Relaxed crystal structures

Zr3Ir4 (R-3), relaxed in r2SCAN:
{"group": "R-3", "cell": {"a": 12.287, "c": 5.573}, "sites": [["Zr", "18f", 0.0386, 0.2176, 0.2296], ["Ir", "18f", 0.2513, 0.2097, 0.2781], ["Ir", "3a", 0, 0, 0], ["Ir", "3b", 0, 0, 0.5]]}

Zr3WOs3 (R-3), relaxed in r2SCAN:
{"group": "R-3", "cell": {"a": 12.208, "c": 5.617}, "sites": [["Zr", "18f", 0.0478, 0.2378, 0.1667], ["Os", "18f", 0.2335, 0.1867, 0.337], ["W", "3a", 0, 0, 0], ["W", "3b", 0, 0, 0.5]]}

Zr2WRe3 (R-3), relaxed in r2SCAN:
{"group": "R-3", "cell": {"a": 9.187, "c": 26.085}, "sites": [["Zr", "18f", 0.0001, 0.3347, 0.0201], ["Zr", "18f", 0.0008, 0.3337, 0.1466], ["W", "18f", 0.0001, 0.8287, 0.0836], ["Re", "18f", 0.0005, 0.8301, 0.4168], ["Re", "18f", -0.0005, 0.8295, 0.7497], ["Re", "3a", 0, 0, 0], ["Re", "3b", 0, 0, 0.5], ["Re", "6c", 0, 0, 0.1677], ["Re", "6c", 0, 0, 0.3335]]}

Zr2Re3Os (R-3), relaxed in r2SCAN:
{"group": "R-3", "cell": {"a": 9.126, "c": 25.761}, "sites": [["Zr", "18f", 0.0001, 0.332, 0.021], ["Zr", "18f", -0.0004, 0.3315, 0.1455], ["Os", "18f", -0.0005, 0.8269, 0.0833], ["Re", "18f", 0.003, 0.8302, 0.4166], ["Re", "18f", -0.0031, 0.8268, 0.7501], ["Re", "3a", 0, 0, 0], ["Re", "3b", 0, 0, 0.5], ["Re", "6c", 0, 0, 0.1661], ["Re", "6c", 0, 0, 0.3331]]}

Zr3Re5Os (R-3), relaxed in r2SCAN:
{"group": "R-3", "cell": {"a": 9.057, "c": 26.207}, "sites": [["Zr", "18f", 0.0004, 0.3322, 0.0215], ["Zr", "18f", 0.0001, 0.3333, 0.1464], ["Re", "18f", -0.0002, 0.8292, 0.0838], ["Re", "18f", -0.0004, 0.8283, 0.4164], ["Re", "18f", 0.0007, 0.8282, 0.7495], ["Os", "3a", 0, 0, 0], ["Os", "3b", 0, 0, 0.5], ["Os", "6c", 0, 0, 0.1677], ["Re", "6c", 0, 0, 0.3333]]}

Zr2BeB3 (R-3), relaxed in r2SCAN:
{"group": "R-3", "cell": {"a": 11.379, "c": 10.558}, "sites": [["Zr", "3a", 0, 0, 0], ["Zr", "6c", 0, 0, 0.3352], ["Zr", "9e", 0.5, 0, 0], ["Zr", "18f", 0.3361, 0.1681, -0.0006], ["B", "18f", 0.1638, -0.0022, 0.4992], ["B", "18f", 0.3244, -0.0058, 0.5], ["B", "18f", 0.4919, 0.3324, 0.4978], ["Be", "18f", 0.4988, 0.1651, 0.4993]]}

Zr3Re5Co (R-3), relaxed in r2SCAN:
{"group": "R-3", "cell": {"a": 9.005, "c": 25.902}, "sites": [["Zr", "18f", 0, 0.3324, 0.0218], ["Zr", "18f", 0.0011, 0.3315, 0.1455], ["Re", "18f", -0.0001, 0.8325, 0.0833], ["Re", "18f", -0.0001, 0.8305, 0.4181], ["Re", "18f", 0.0003, 0.8308, 0.7516], ["Co", "3a", 0, 0, 0], ["Co", "3b", 0, 0, 0.5], ["Co", "6c", 0, 0, 0.1664], ["Re", "6c", 0, 0, 0.3333]]}

Zr3Re5Be (R-3), relaxed in r2SCAN:
{"group": "R-3", "cell": {"a": 9.002, "c": 25.639}, "sites": [["Zr", "18f", -0.0002, 0.3317, 0.0213], ["Zr", "18f", 0.0005, 0.3328, 0.1451], ["Re", "18f", -0.0003, 0.833, 0.0829], ["Re", "18f", -0.0001, 0.8314, 0.4185], ["Re", "18f", 0.0004, 0.8309, 0.7524], ["Be", "3a", 0, 0, 0], ["Be", "3b", 0, 0, 0.5], ["Be", "6c", 0, 0, 0.1667], ["Re", "6c", 0, 0, 0.3328]]}

Zr3WRe5 (R-3), relaxed in r2SCAN:
{"group": "R-3", "cell": {"a": 9.205, "c": 25.878}, "sites": [["Zr", "18f", 0, 0.3345, 0.0198], ["Zr", "18f", -0.0002, 0.3337, 0.1455], ["Re", "18f", 0.0001, 0.8278, 0.0833], ["Re", "18f", 0.0002, 0.829, 0.4166], ["Re", "18f", -0.0003, 0.8285, 0.75], ["W", "3a", 0, 0, 0], ["W", "3b", 0, 0, 0.5], ["W", "6c", 0, 0, 0.1667], ["Re", "6c", 0, 0, 0.3333]]}

Zr3WRe5 (Cmcm), relaxed in r2SCAN:
{"group": "Cmcm", "cell": {"a": 15.916, "b": 9.146, "c": 8.682}, "sites": [["Zr", "8f", 0, 0.3326, 0.0615], ["Zr", "16h", 0.3338, 0.3326, 0.0607], ["Re", "4a", 0, 0, 0], ["Re", "8e", 0.3336, 0, 0], ["Re", "4c", 0, 0.8293, 0.25], ["W", "8g", 0.3331, 0.8307, 0.25], ["Re", "8g", 0.0857, 0.0841, 0.25], ["Re", "8g", 0.2472, 0.0849, 0.25], ["Re", "8g", 0.4191, 0.0859, 0.25]]}

Zr3WRe5 (R-3m), relaxed in r2SCAN:
{"group": "R-3m", "cell": {"a": 5.313, "c": 38.819}, "sites": [["Zr", "6c", 0, 0, 0.0414], ["Zr", "6c", 0, 0, 0.1796], ["Zr", "6c", 0, 0, 0.2635], ["W", "6c", 0, 0, 0.3893], ["Re", "3b", 0, 0, 0.5], ["Re", "9e", 0.5, 0, 0], ["Re", "18h", 0.5052, 0.4948, 0.2221]]}
